Relaxed structures from a DFT study of these cases:
- TiCl4 adsorbed on a full inhibitor layer of (dimethylamino)trimethylsilane (bound by SiMe3(NMe2) → SiC5H14N* + ½ H2; 1.9 per nm²) on bare Ru(0001)
- the reaction [C5H14NSi]* + TiCl4 → Cl* + [C5H14NSi]TiCl3* at a full inhibitor layer of (dimethylamino)trimethylsilane (bound by SiMe3(NMe2) → SiC5H14N* + ½ H2; 1.9 per nm²) on bare Ru(0001)
- the reaction TiCl4 → TiCl3* + Cl* at a full inhibitor layer of (dimethylamino)trimethylsilane (bound by SiMe3(NMe2) → SiC5H14N* + ½ H2; 1.9 per nm²) on bare Ru(0001)
- the reaction TiCl4 → TiCl4* (between the inhibitors) at a full inhibitor layer of (dimethylamino)trimethylsilane (bound by SiMe3(NMe2) → SiC5H14N* + ½ H2; 1.9 per nm²) on bare Ru(0001)
- TiCl4 adsorbed on a full inhibitor layer of (dimethylamino)trimethylsilane (bound by SiMe3(NMe2) → SiC5H14N* + ½ H2; 1.9 per nm²), less one molecule per cell, on bare Ru(0001)
- the reaction TiCl4 → TiCl3* + Cl* at a full inhibitor layer of (dimethylamino)trimethylsilane (bound by SiMe3(NMe2) → SiC5H14N* + ½ H2; 1.9 per nm²), less one molecule per cell, on bare Ru(0001)

They can include metastable forms and reference structures, such as a clean host or a free molecule. Learned potentials proposed many of the starting structures, and made any amorphous part.

A slab (C15Cl4H42N3Ru100Si3Ti), relaxed in r2SCAN+rVV10 with the first 50 atoms held:
168
Lattice="13.485 0 0 -6.7425 11.6784 0 0 0 27.5" pbc="T T F"
Ru 0 1.557 6
Ru 2.697 1.557 6
Ru 5.394 1.557 6
Ru 8.091 1.557 6
Ru 10.788 1.557 6
Ru -1.349 3.893 6
Ru 1.348 3.893 6
Ru 4.045 3.893 6
Ru 6.742 3.893 6
Ru 9.439 3.893 6
Ru -2.697 6.229 6
Ru 0 6.229 6
Ru 2.697 6.229 6
Ru 5.394 6.229 6
Ru 8.091 6.229 6
Ru -4.046 8.564 6
Ru -1.349 8.564 6
Ru 1.348 8.564 6
Ru 4.045 8.564 6
Ru 6.742 8.564 6
Ru -5.394 10.9 6
Ru -2.697 10.9 6
Ru 0 10.9 6
Ru 2.697 10.9 6
Ru 5.394 10.9 6
Ru 1.348 0.779 8.126
Ru 4.045 0.779 8.126
Ru 6.742 0.779 8.126
Ru 9.439 0.779 8.126
Ru 12.136 0.779 8.126
Ru 0 3.114 8.126
Ru 2.697 3.114 8.126
Ru 5.394 3.114 8.126
Ru 8.091 3.114 8.126
Ru 10.788 3.114 8.126
Ru -1.349 5.45 8.126
Ru 1.348 5.45 8.126
Ru 4.045 5.45 8.126
Ru 6.742 5.45 8.126
Ru 9.439 5.45 8.126
Ru -2.697 7.786 8.126
Ru 0 7.786 8.126
Ru 2.697 7.786 8.126
Ru 5.394 7.786 8.126
Ru 8.091 7.786 8.126
Ru -4.046 10.121 8.126
Ru -1.349 10.121 8.126
Ru 1.348 10.121 8.126
Ru 4.045 10.121 8.126
Ru 6.742 10.121 8.126
Ru 5.396 1.558 10.247
Ru 10.782 1.556 10.248
Ru -1.344 3.891 10.25
Ru 2.704 6.233 10.226
Ru 5.398 6.217 10.223
Ru -1.348 8.561 10.245
Ru 1.349 8.566 10.238
Ru 4.04 8.575 10.249
Ru -5.381 10.911 10.222
Ru -2.678 10.891 10.224
Ru 0.002 10.894 10.247
Ru 0.013 1.571 10.268
Ru 2.701 1.56 10.252
Ru 8.093 1.564 10.255
Ru 1.341 3.886 10.277
Ru 4.049 3.89 10.261
Ru 6.751 3.891 10.261
Ru 9.429 3.893 10.272
Ru -2.709 6.217 10.259
Ru -0.005 6.22 10.253
Ru 8.085 6.226 10.276
Ru -4.048 8.557 10.251
Ru 6.732 8.56 10.262
Ru 2.691 10.903 10.253
Ru 5.406 10.886 10.259
Ru 1.325 0.764 12.338
Ru 4.066 0.754 12.313
Ru 6.74 0.763 12.262
Ru 9.416 0.778 12.276
Ru 12.14 0.786 12.267
Ru 2.716 3.086 12.302
Ru 5.383 3.119 12.276
Ru 10.79 3.104 12.271
Ru -1.337 5.478 12.283
Ru 1.362 5.475 12.294
Ru 4.052 5.455 12.315
Ru 6.719 5.455 12.307
Ru -2.671 7.756 12.288
Ru -0.039 7.797 12.271
Ru 2.689 7.769 12.304
Ru 5.366 7.764 12.334
Ru 8.089 7.805 12.35
Ru -4.002 10.125 12.273
Ru 1.328 10.113 12.3
Ru 6.753 10.145 12.297
Ru -0.012 3.14 12.406
Ru 8.066 3.077 12.391
Ru 9.444 5.431 12.36
Ru -1.345 10.112 12.357
Ru 4.058 10.165 12.361
C -2.482 10.768 14.043
Cl 2.682 6.268 14.234
H -3.515 10.318 14.214
H 4.121 0.206 14.254
H 3.155 3.399 14.411
Ti 5.615 8.824 14.412
H 1.437 10.01 14.371
C 1.033 0.5 14.457
C 9.597 5.378 14.499
H 8.504 0.79 14.624
N 7.901 2.813 14.647
H 5.785 3.068 14.638
H 11.26 3.215 14.55
H 6.198 5.612 14.633
H 0.072 0.032 14.714
H 6.355 1.372 14.694
N -0.135 3.178 14.719
Cl 4.207 10.757 14.745
H 11.951 1.583 14.772
H 9.827 1.956 14.818
H -2.885 5.095 14.828
H -0.769 5.201 14.811
H 9.462 6.414 14.829
Cl 7.91 8.507 14.814
H 0.394 8.607 14.768
H -1.97 7.757 14.9
H -4.952 11.494 14.85
C 8.804 1.738 15.097
C 6.546 2.394 15.052
C -1.448 2.629 15.067
H 0.923 4.943 15.219
C 0.893 9.475 15.211
C -0.071 4.524 15.321
Si 1.148 2.08 15.378
C 2.802 2.942 15.355
Si 8.311 4.427 15.408
H 3.562 2.205 15.631
C 6.711 5.343 15.572
Si -1.728 10.127 15.676
C -2.145 8.311 15.832
H 1.7 9.113 15.858
N -0.019 10.341 15.897
H 6.439 2.392 16.148
H 11.842 2.709 16.146
H 2.834 3.75 16.093
H 6.918 6.285 16.077
H -3.191 8.175 16.111
H 8.75 1.601 16.183
H 5.976 4.81 16.179
Cl 4.742 7.901 16.319
H -0.347 4.483 16.383
H -1.523 7.853 16.608
H 1.58 11.262 16.89
H 4.366 0.467 17.016
H -3.656 10.932 16.962
C 0.547 10.967 17.084
C -2.575 11.071 17.054
C 0.764 1.813 17.201
H 9.854 3.557 17.202
C 8.884 4.057 17.162
H 6.732 0.182 17.363
H -0.122 1.192 17.352
H 1.607 1.285 17.657
H 8.169 3.457 17.733
H 8.99 5.013 17.683
H 0.632 2.745 17.757
H 0.559 10.288 17.949
H -2.277 10.711 18.041

A slab (C15Cl4H42N3Ru100Si3Ti), relaxed in r2SCAN+rVV10 with the first 50 atoms held:
168
Lattice="13.485 0 0 -6.7425 11.6784 0 0 0 27.5" pbc="T T F"
Ru 0 1.557 6
Ru 2.697 1.557 6
Ru 5.394 1.557 6
Ru 8.091 1.557 6
Ru 10.788 1.557 6
Ru -1.349 3.893 6
Ru 1.348 3.893 6
Ru 4.045 3.893 6
Ru 6.742 3.893 6
Ru 9.439 3.893 6
Ru -2.697 6.229 6
Ru 0 6.229 6
Ru 2.697 6.229 6
Ru 5.394 6.229 6
Ru 8.091 6.229 6
Ru -4.046 8.564 6
Ru -1.349 8.564 6
Ru 1.348 8.564 6
Ru 4.045 8.564 6
Ru 6.742 8.564 6
Ru -5.394 10.9 6
Ru -2.697 10.9 6
Ru 0 10.9 6
Ru 2.697 10.9 6
Ru 5.394 10.9 6
Ru 1.348 0.779 8.126
Ru 4.045 0.779 8.126
Ru 6.742 0.779 8.126
Ru 9.439 0.779 8.126
Ru 12.136 0.779 8.126
Ru 0 3.114 8.126
Ru 2.697 3.114 8.126
Ru 5.394 3.114 8.126
Ru 8.091 3.114 8.126
Ru 10.788 3.114 8.126
Ru -1.349 5.45 8.126
Ru 1.348 5.45 8.126
Ru 4.045 5.45 8.126
Ru 6.742 5.45 8.126
Ru 9.439 5.45 8.126
Ru -2.697 7.786 8.126
Ru 0 7.786 8.126
Ru 2.697 7.786 8.126
Ru 5.394 7.786 8.126
Ru 8.091 7.786 8.126
Ru -4.046 10.121 8.126
Ru -1.349 10.121 8.126
Ru 1.348 10.121 8.126
Ru 4.045 10.121 8.126
Ru 6.742 10.121 8.126
Ru 2.707 1.56 10.236
Ru 5.4 1.553 10.246
Ru 4.052 3.895 10.249
Ru 9.422 3.891 10.248
Ru -2.711 6.216 10.247
Ru 8.076 6.239 10.214
Ru 1.343 8.565 10.206
Ru 6.745 8.566 10.216
Ru -2.681 10.888 10.231
Ru -0.002 10.894 10.246
Ru 0.009 1.577 10.268
Ru 8.089 1.565 10.259
Ru 10.788 1.556 10.262
Ru -1.334 3.879 10.265
Ru 1.347 3.883 10.259
Ru 6.753 3.894 10.259
Ru -0.003 6.229 10.256
Ru 2.715 6.235 10.254
Ru 5.376 6.232 10.259
Ru -4.048 8.553 10.258
Ru -1.35 8.559 10.256
Ru 4.043 8.564 10.28
Ru -5.388 10.913 10.254
Ru 2.692 10.894 10.28
Ru 5.391 10.899 10.273
Ru 1.3 0.782 12.325
Ru 4.061 0.77 12.306
Ru 6.735 0.759 12.27
Ru 9.417 0.777 12.289
Ru 12.182 0.802 12.317
Ru 2.736 3.105 12.271
Ru 5.372 3.117 12.281
Ru 10.77 3.136 12.296
Ru 1.358 5.437 12.279
Ru 4.072 5.427 12.309
Ru 6.743 5.428 12.279
Ru 9.442 5.411 12.309
Ru -1.341 5.466 12.271
Ru -2.698 7.749 12.294
Ru -0.003 7.785 12.303
Ru 8.089 7.77 12.295
Ru -4.019 10.129 12.294
Ru 1.309 10.123 12.307
Ru 6.773 10.102 12.276
Ru 8.044 3.076 12.403
Ru 0.058 3.168 12.428
Ru 2.677 7.741 12.39
Ru 5.437 7.725 12.389
Ru -1.397 10.125 12.361
Ru 4.034 10.2 12.373
C 10.235 4.63 14.094
C -2.613 10.571 14.106
C 0.229 0.51 14.164
H 10.711 3.581 14.155
H -3.766 10.393 14.154
H 12.623 0.839 14.273
Cl 1.374 8.45 14.34
Ti 4.061 8.116 14.358
Cl 6.653 8.531 14.397
H -2.537 11.643 14.402
H -2.473 5.275 14.515
H 1.279 5.326 14.547
H -3.323 7.569 14.509
H 8.365 0.794 14.565
H 2.532 4.046 14.565
H 6.984 11.181 14.6
N 8.034 2.883 14.704
H 9.835 1.753 14.829
H 6.175 1.886 14.834
N 0.515 3.365 14.824
H 6.909 5.822 14.825
H -1.567 7.325 14.804
H 3.429 2.011 14.884
Cl 3.963 10.433 14.866
H 6.07 3.646 14.964
C 1.584 4.361 15.005
C 8.777 1.666 15.093
C 6.662 2.774 15.248
C -2.495 7.714 15.236
H -0.265 11.471 15.236
Si 8.874 4.354 15.331
H -0.873 4.866 15.281
Si 0.977 1.701 15.382
H -1.472 3.21 15.531
C -0.612 3.866 15.626
C 7.627 5.683 15.641
C 2.808 1.711 15.733
Si -2.311 9.52 15.654
H 8.132 6.639 15.787
Cl 4.023 6.527 15.997
H 3.122 0.718 16.052
H 1.759 4.582 16.067
H -2.762 7.099 16.101
H 8.697 1.474 16.171
H 1.07 10.782 16.156
C -0.007 10.989 16.182
H 6.679 2.686 16.343
N -0.744 9.761 16.315
H 7.053 5.467 16.546
H -4.668 9.794 16.468
H 2.999 2.399 16.563
H -0.339 3.938 16.686
C -3.67 9.867 16.916
H 6.55 0.023 17.005
C 0.185 1.335 17.047
H 12.579 1.302 17.006
H 10.336 3.152 17.022
C 9.596 3.952 17.022
H 0.77 8.711 17.322
H 0.523 0.341 17.354
H 10.082 4.849 17.42
H -0.839 7.994 17.447
C -0.298 8.943 17.425
H -3.583 10.843 17.396
H 8.808 3.68 17.73
H -3.62 9.115 17.711
H 0.482 2.035 17.832
H -0.442 9.436 18.398

A slab (C15H42N3Ru100Si3), relaxed in r2SCAN+rVV10 with the first 50 atoms held:
163
Lattice="13.485 0 0 -6.7425 11.6784 0 0 0 25" pbc="T T F"
Ru 0 1.557 6
Ru 2.697 1.557 6
Ru 5.394 1.557 6
Ru 8.091 1.557 6
Ru 10.788 1.557 6
Ru -1.349 3.893 6
Ru 1.348 3.893 6
Ru 4.045 3.893 6
Ru 6.742 3.893 6
Ru 9.439 3.893 6
Ru -2.697 6.229 6
Ru 0 6.229 6
Ru 2.697 6.229 6
Ru 5.394 6.229 6
Ru 8.091 6.229 6
Ru -4.046 8.564 6
Ru -1.349 8.564 6
Ru 1.348 8.564 6
Ru 4.045 8.564 6
Ru 6.742 8.564 6
Ru -5.394 10.9 6
Ru -2.697 10.9 6
Ru 0 10.9 6
Ru 2.697 10.9 6
Ru 5.394 10.9 6
Ru 1.348 0.779 8.126
Ru 4.045 0.779 8.126
Ru 6.742 0.779 8.126
Ru 9.439 0.779 8.126
Ru 12.136 0.779 8.126
Ru 0 3.114 8.126
Ru 2.697 3.114 8.126
Ru 5.394 3.114 8.126
Ru 8.091 3.114 8.126
Ru 10.788 3.114 8.126
Ru -1.349 5.45 8.126
Ru 1.348 5.45 8.126
Ru 4.045 5.45 8.126
Ru 6.742 5.45 8.126
Ru 9.439 5.45 8.126
Ru -2.697 7.786 8.126
Ru 0 7.786 8.126
Ru 2.697 7.786 8.126
Ru 5.394 7.786 8.126
Ru 8.091 7.786 8.126
Ru -4.046 10.121 8.126
Ru -1.349 10.121 8.126
Ru 1.348 10.121 8.126
Ru 4.045 10.121 8.126
Ru 6.742 10.121 8.126
Ru 5.397 1.545 10.236
Ru 0.004 1.567 10.246
Ru 2.7 1.554 10.23
Ru 10.778 1.564 10.249
Ru 2.692 6.217 10.25
Ru 8.082 6.232 10.224
Ru 1.342 8.562 10.24
Ru 4.052 8.561 10.249
Ru 6.744 8.55 10.242
Ru -2.693 10.917 10.194
Ru 5.384 10.886 10.241
Ru 8.094 1.568 10.259
Ru -1.332 3.882 10.28
Ru 1.34 3.893 10.269
Ru 4.049 3.891 10.254
Ru 6.75 3.898 10.262
Ru 9.422 3.892 10.256
Ru -2.703 6.227 10.26
Ru 0.004 6.235 10.277
Ru 5.39 6.228 10.255
Ru -4.043 8.559 10.254
Ru -1.343 8.572 10.271
Ru -5.389 10.903 10.254
Ru -0.012 10.89 10.256
Ru 2.7 10.903 10.253
Ru 9.427 0.742 12.29
Ru 12.13 0.742 12.294
Ru 1.271 0.754 12.323
Ru 6.755 0.767 12.285
Ru 2.724 3.096 12.296
Ru 5.369 3.093 12.286
Ru 10.778 3.132 12.305
Ru 1.369 5.433 12.298
Ru 4.058 5.444 12.299
Ru 9.467 5.429 12.327
Ru -1.341 5.454 12.299
Ru 6.736 5.476 12.293
Ru -2.716 7.761 12.316
Ru 2.737 7.763 12.284
Ru 5.398 7.769 12.301
Ru 8.098 7.772 12.286
Ru -4.045 10.112 12.31
Ru 1.364 10.15 12.281
Ru 4.019 10.106 12.284
Ru 6.743 10.101 12.308
Ru 4.04 0.83 12.359
Ru 0.049 3.119 12.391
Ru 8.041 3.09 12.403
Ru 0.069 7.78 12.41
Ru -1.319 10.113 12.49
C -2.706 11.011 13.726
C 0.033 0.046 13.967
H -3.727 10.373 14.019
H 12.39 0.34 14.108
C 10.359 4.625 14.094
H 10.736 3.541 14.197
H 6.77 10.626 14.276
H -2.305 5.204 14.548
N 0.35 8.015 14.627
Si -1.029 9.22 14.649
H 1.783 9.59 14.6
H 2.64 2.799 14.699
N 8.02 3.025 14.733
H 6.957 6.032 14.711
H -2.926 7.481 14.699
H 2.472 7.946 14.651
H -2.524 11.354 14.745
H 8.203 0.923 14.772
H 9.74 1.779 14.901
H 6.145 2.076 14.932
H 6.068 3.844 14.907
H 1.86 4.366 14.9
C 1.643 8.583 15.013
N 0.561 2.715 15.098
H -0.767 6.321 15.111
C 8.693 1.798 15.215
H 0.988 6.101 15.163
C 6.642 2.991 15.272
C 1.874 3.341 15.275
Si 8.91 4.51 15.269
H -0.528 4.466 15.415
C 0.171 6.789 15.392
C -2.486 8.234 15.374
Si 0.552 0.974 15.493
C 7.729 5.937 15.484
H 8.291 6.876 15.468
H -3.295 8.926 15.62
H 3.035 0.848 15.745
H -1.415 2.989 15.757
C -0.445 3.473 15.841
H 0.213 11.076 15.853
H 1.728 8.647 16.107
C -0.569 10.358 16.102
C 2.166 0.466 16.277
H 8.639 1.72 16.309
H 2.191 3.356 16.33
H -2.197 7.716 16.295
H -4.506 11.054 16.316
H 11.701 0.804 16.419
H 6.65 2.996 16.373
H 7.227 5.856 16.454
H 0.168 6.99 16.475
H -1.437 10.918 16.457
C 12.716 0.633 16.787
H -0.194 3.57 16.909
H -0.218 9.753 16.945
C 9.571 4.205 17.007
H 10.3 3.397 17.07
H 6.04 11.254 17.061
H 2.201 0.836 17.305
H 10.065 5.121 17.348
H -0.633 1.218 17.699
H 8.767 3.993 17.718

A slab (C15H42N3Ru100Si3), relaxed in r2SCAN+rVV10 with the first 50 atoms held:
163
Lattice="13.485 0 0 -6.7425 11.6784 0 0 0 25" pbc="T T F"
Ru 0 1.557 6
Ru 2.697 1.557 6
Ru 5.394 1.557 6
Ru 8.091 1.557 6
Ru 10.788 1.557 6
Ru -1.349 3.893 6
Ru 1.348 3.893 6
Ru 4.045 3.893 6
Ru 6.742 3.893 6
Ru 9.439 3.893 6
Ru -2.697 6.229 6
Ru 0 6.229 6
Ru 2.697 6.229 6
Ru 5.394 6.229 6
Ru 8.091 6.229 6
Ru -4.046 8.564 6
Ru -1.349 8.564 6
Ru 1.348 8.564 6
Ru 4.045 8.564 6
Ru 6.742 8.564 6
Ru -5.394 10.9 6
Ru -2.697 10.9 6
Ru 0 10.9 6
Ru 2.697 10.9 6
Ru 5.394 10.9 6
Ru 1.348 0.779 8.126
Ru 4.045 0.779 8.126
Ru 6.742 0.779 8.126
Ru 9.439 0.779 8.126
Ru 12.136 0.779 8.126
Ru 0 3.114 8.126
Ru 2.697 3.114 8.126
Ru 5.394 3.114 8.126
Ru 8.091 3.114 8.126
Ru 10.788 3.114 8.126
Ru -1.349 5.45 8.126
Ru 1.348 5.45 8.126
Ru 4.045 5.45 8.126
Ru 6.742 5.45 8.126
Ru 9.439 5.45 8.126
Ru -2.697 7.786 8.126
Ru 0 7.786 8.126
Ru 2.697 7.786 8.126
Ru 5.394 7.786 8.126
Ru 8.091 7.786 8.126
Ru -4.046 10.121 8.126
Ru -1.349 10.121 8.126
Ru 1.348 10.121 8.126
Ru 4.045 10.121 8.126
Ru 6.742 10.121 8.126
Ru 0.004 1.56 10.245
Ru 5.398 1.57 10.243
Ru -1.346 3.893 10.249
Ru 1.349 3.894 10.247
Ru 4.044 3.895 10.249
Ru -1.341 8.558 10.239
Ru 4.042 8.564 10.245
Ru 6.733 8.567 10.233
Ru -5.393 10.919 10.224
Ru 2.688 1.561 10.256
Ru 8.099 1.56 10.252
Ru 10.787 1.559 10.26
Ru 6.743 3.901 10.254
Ru 9.44 3.893 10.251
Ru -2.689 6.222 10.25
Ru 0.003 6.228 10.258
Ru 2.698 6.228 10.257
Ru 5.403 6.231 10.263
Ru 8.076 6.23 10.254
Ru -4.054 8.567 10.252
Ru 1.342 8.564 10.262
Ru -2.689 10.885 10.255
Ru 0.01 10.885 10.255
Ru 2.69 10.894 10.26
Ru 5.391 10.901 10.254
Ru 4.068 0.787 12.287
Ru 6.724 0.795 12.297
Ru 9.472 0.8 12.296
Ru 12.108 0.797 12.297
Ru -0.006 3.117 12.302
Ru 2.69 3.123 12.303
Ru 5.366 3.127 12.279
Ru 8.112 3.096 12.291
Ru 10.802 3.106 12.304
Ru -1.309 5.434 12.302
Ru 4.028 5.447 12.294
Ru 1.349 5.45 12.307
Ru 9.464 5.467 12.306
Ru 8.126 7.734 12.325
Ru -2.686 7.8 12.291
Ru -0.004 7.759 12.298
Ru 2.714 7.766 12.295
Ru 5.378 7.806 12.291
Ru -4.063 10.135 12.312
Ru 4.075 10.105 12.285
Ru 6.749 10.134 12.315
Ru -1.329 10.165 12.338
Ru 1.342 0.773 12.368
Ru 6.709 5.425 12.413
Ru 1.381 10.092 12.4
C -5.352 11.069 14.011
C 9.113 6.945 14.08
C -1.136 11.471 14.067
H 6.358 0.668 14.182
H 9.528 5.871 14.197
H -4.448 10.359 14.183
H 7.245 10.391 14.24
H 4.684 0.236 14.497
H -3.549 7.548 14.515
N 6.739 5.338 14.732
N 1.397 10.137 14.71
H 3.225 11.179 14.696
H 8.547 0.548 14.81
H 6.772 3.228 14.763
H 8.378 3.977 14.829
H 4.818 4.488 14.944
H 4.834 6.256 14.94
H -0.945 7.923 14.877
H 5.878 8.451 14.863
H 3.043 8.833 14.916
H 5.537 11.319 14.866
H 3.273 2.088 15.007
H 1.467 8.027 14.955
H 1.666 2.808 15.107
C 2.233 11.277 15.146
C 7.345 4.064 15.182
C 5.367 5.37 15.288
Si 7.71 6.765 15.304
C 2.011 8.915 15.278
Si -0.312 10.327 15.297
H 11.671 1.182 15.474
Si 1.538 0.381 15.631
C 2.334 2.078 15.571
C 6.551 8.177 15.682
C -1.081 8.67 15.664
C 12.188 0.252 15.768
H -2.158 8.817 15.789
H 7.128 9.069 15.941
H 2.344 11.3 16.238
H 7.332 3.984 16.276
H -3.084 10.965 16.313
N -0.015 0.499 16.372
H 5.389 5.363 16.388
H 2.029 8.959 16.377
H 4.791 11.39 16.468
H 2.557 2.415 16.59
H 5.952 7.92 16.562
H -0.688 8.272 16.605
C -4.09 11.021 16.736
H -4.466 10 16.841
H 6.838 0.568 16.875
H 9.235 5.56 16.896
C 8.473 6.337 16.969
C -0.213 11.202 16.962
H -0.509 2.316 17.354
H 8.961 7.236 17.361
H -1.196 11.186 17.438
C -0.12 1.309 17.569
H 0.479 10.7 17.645
H 7.731 6.026 17.709
H -3.998 11.449 17.738
H 0.853 1.424 18.05
H 12.691 0.836 18.294

A slab (C15Cl4H42N3Ru100Si3Ti), relaxed in r2SCAN+rVV10 with the first 50 atoms held:
168
Lattice="13.485 0 0 -6.7425 11.6784 0 0 0 27.5" pbc="T T F"
Ru 0 1.557 6
Ru 2.697 1.557 6
Ru 5.394 1.557 6
Ru 8.091 1.557 6
Ru 10.788 1.557 6
Ru -1.349 3.893 6
Ru 1.348 3.893 6
Ru 4.045 3.893 6
Ru 6.742 3.893 6
Ru 9.439 3.893 6
Ru -2.697 6.229 6
Ru 0 6.229 6
Ru 2.697 6.229 6
Ru 5.394 6.229 6
Ru 8.091 6.229 6
Ru -4.046 8.564 6
Ru -1.349 8.564 6
Ru 1.348 8.564 6
Ru 4.045 8.564 6
Ru 6.742 8.564 6
Ru -5.394 10.9 6
Ru -2.697 10.9 6
Ru 0 10.9 6
Ru 2.697 10.9 6
Ru 5.394 10.9 6
Ru 1.348 0.779 8.126
Ru 4.045 0.779 8.126
Ru 6.742 0.779 8.126
Ru 9.439 0.779 8.126
Ru 12.136 0.779 8.126
Ru 0 3.114 8.126
Ru 2.697 3.114 8.126
Ru 5.394 3.114 8.126
Ru 8.091 3.114 8.126
Ru 10.788 3.114 8.126
Ru -1.349 5.45 8.126
Ru 1.348 5.45 8.126
Ru 4.045 5.45 8.126
Ru 6.742 5.45 8.126
Ru 9.439 5.45 8.126
Ru -2.697 7.786 8.126
Ru 0 7.786 8.126
Ru 2.697 7.786 8.126
Ru 5.394 7.786 8.126
Ru 8.091 7.786 8.126
Ru -4.046 10.121 8.126
Ru -1.349 10.121 8.126
Ru 1.348 10.121 8.126
Ru 4.045 10.121 8.126
Ru 6.742 10.121 8.126
Ru 0.002 1.563 10.231
Ru 2.693 1.558 10.246
Ru 5.397 1.559 10.248
Ru -1.343 3.89 10.242
Ru 1.348 3.895 10.243
Ru 4.048 3.897 10.239
Ru -2.693 6.234 10.245
Ru 4.041 8.561 10.249
Ru -5.402 10.919 10.225
Ru -2.684 10.896 10.248
Ru 8.093 1.557 10.255
Ru 10.783 1.553 10.26
Ru 6.738 3.902 10.254
Ru 9.436 3.888 10.25
Ru 0.012 6.229 10.26
Ru 2.698 6.227 10.258
Ru 5.404 6.229 10.264
Ru 8.074 6.229 10.279
Ru -4.059 8.561 10.256
Ru -1.339 8.563 10.264
Ru 1.349 8.571 10.268
Ru 6.736 8.567 10.251
Ru 0.011 10.89 10.252
Ru 2.692 10.895 10.262
Ru 5.391 10.898 10.263
Ru 4.064 0.807 12.279
Ru 6.725 0.802 12.28
Ru 9.464 0.785 12.295
Ru 12.111 0.77 12.288
Ru 0.052 3.1 12.277
Ru 2.697 3.113 12.295
Ru 5.372 3.081 12.281
Ru 8.068 3.073 12.295
Ru 10.794 3.104 12.309
Ru -1.339 5.426 12.29
Ru 1.381 5.419 12.297
Ru 9.457 5.434 12.276
Ru 4.013 5.452 12.294
Ru -2.705 7.803 12.279
Ru 0.017 7.762 12.336
Ru 2.728 7.759 12.287
Ru 5.374 7.799 12.303
Ru 8.12 7.76 12.35
Ru -1.37 10.137 12.341
Ru 4.065 10.122 12.292
Ru 6.741 10.146 12.326
Ru -4.065 10.151 12.275
Ru 1.34 0.778 12.364
Ru 6.718 5.42 12.401
Ru 1.367 10.137 12.392
C -5.381 11.135 14.065
H 0.281 7.053 14.206
H -4.464 10.464 14.2
Cl -2.508 4.633 14.299
H 7.234 10.427 14.281
C 8.623 7.538 14.431
H 7.35 3.201 14.539
C -1.609 10.17 14.468
H 12.157 1.462 14.583
H -3.94 6.969 14.632
H 5.136 7.997 14.646
H 9.1 0.408 14.729
N 6.683 5.209 14.682
N 1.395 10.197 14.679
H 7.328 0.475 14.848
H 0.028 2.607 14.829
H 5.06 3.858 14.803
H 4.585 5.567 14.799
H -2.464 9.544 14.769
H 3.49 9.969 14.812
H -1.809 11.186 14.831
H 2.584 8.448 14.868
H -4.697 8.532 14.867
H 8.625 4.387 14.951
C 7.584 4.118 15.111
C -0.036 7.585 15.141
H 3.674 1.47 15.236
H 2.389 2.66 15.194
C 5.331 4.856 15.168
C 2.581 9.49 15.201
C 1.473 11.591 15.159
C -0.708 1.982 15.343
Si -0.143 9.44 15.29
Si 7.242 6.788 15.396
H -1.005 7.154 15.406
C 5.744 7.893 15.559
Si 1.556 0.359 15.703
C 2.748 1.78 15.735
H 5.481 11.029 15.745
H 6.083 8.897 15.824
H -1.432 2.631 15.876
H 0.695 7.202 15.861
H 7.44 3.884 16.174
N -0.064 1.027 16.264
H 5.298 4.841 16.268
H 2.612 9.522 16.3
H 1.558 11.626 16.254
H 5.081 7.54 16.354
C 5.708 11.637 16.629
H 2.988 2.064 16.764
H -3.656 10.482 16.77
H -5.292 9.856 16.917
H 11.52 0.408 16.98
Cl 0.794 4.474 17.042
C -4.693 10.767 16.978
C -0.215 9.758 17.145
H 8.731 5.849 17.184
C 7.804 6.425 17.153
H -0.422 10.804 17.382
H 6.123 11.013 17.419
H -1.039 9.166 17.554
Ti -0.135 2.566 17.703
H 7.054 5.895 17.746
H 7.999 7.376 17.659
H 0.687 9.458 17.684
H -4.735 11.151 17.998
Cl 11.266 2.921 18.423
Cl 1.05 1.656 19.34
